Relaxed surfaces of TeO2 (P3221)

Miller indices refer to the conventional cell with roughly a = 4.8 Å, c = 7.6 Å. A slab's termination, or an adsorbate's site, needn't be the most stable one. Unless it was free, the lattice is the bulk crystal's, which may come from another functional.

A (01-11) slab (18 O and 9 Te atoms), relaxed in r2SCAN:
27
Lattice="4.6232 0 0 -2.3116 8.6492 0 0 0 24.2528" pbc="T T F"
O -0.757 3.838 7.281
Te 0.807 0.583 7.711
O 2.623 0.211 8.061
O 0.273 6.201 8.449
Te 0.498 4.145 8.523
O -2.018 7.777 8.88
O 0.552 1.88 8.97
Te 0.868 7.473 9.662
O -0.551 4.184 10.15
O 1.735 5.937 10.668
Te 3.176 2.588 11.077
O 0.238 2.176 11.791
O -1.996 8.025 11.919
Te 2.953 5.972 12.126
O 2.627 3.919 12.333
O 2.55 1.118 12.461
Te 0.864 0.707 13.176
O 1.735 6.007 13.585
O -0.551 7.76 14.103
Te 0.868 4.472 14.591
O 2.864 1.415 15.283
O 2.605 4.167 15.372
Te 0.498 7.8 15.73
O 0.273 5.743 15.803
O 0.311 3.084 16.192
Te 3.118 2.711 16.542
O -0.757 8.106 16.972

A (10-11) slab (18 O and 9 Te atoms), relaxed in r2SCAN:
27
Lattice="4.6232 0 0 2.3116 8.6492 0 0 0 25.2092" pbc="T T F"
O 3.015 3.813 6.806
O 4.207 1.53 8.22
Te 3.062 3.354 8.512
O 4.807 4.072 9.067
O 2.468 5.397 9.238
Te 5.31 5.957 9.184
Te 0.548 0.454 9.379
O 6.137 7.963 9.943
O 5.002 1.733 10.833
O 4.859 5.891 11.037
O 3.953 8.384 11.788
O 2.706 2.229 12.427
Te 3.302 4.25 12.554
Te 5.203 7.208 12.605
Te 0.991 1.516 12.656
O 5.017 3.537 12.782
O 3.953 6.031 13.421
O 4.859 8.524 14.172
O 2.69 4.033 14.376
O 6.137 6.452 15.266
Te 2.86 5.312 15.83
O 0.156 0.369 15.971
Te 5.31 8.459 16.026
O 2.496 1.694 16.142
Te 0.75 2.412 16.697
O 1.896 4.236 16.989
O 0.703 1.953 18.403
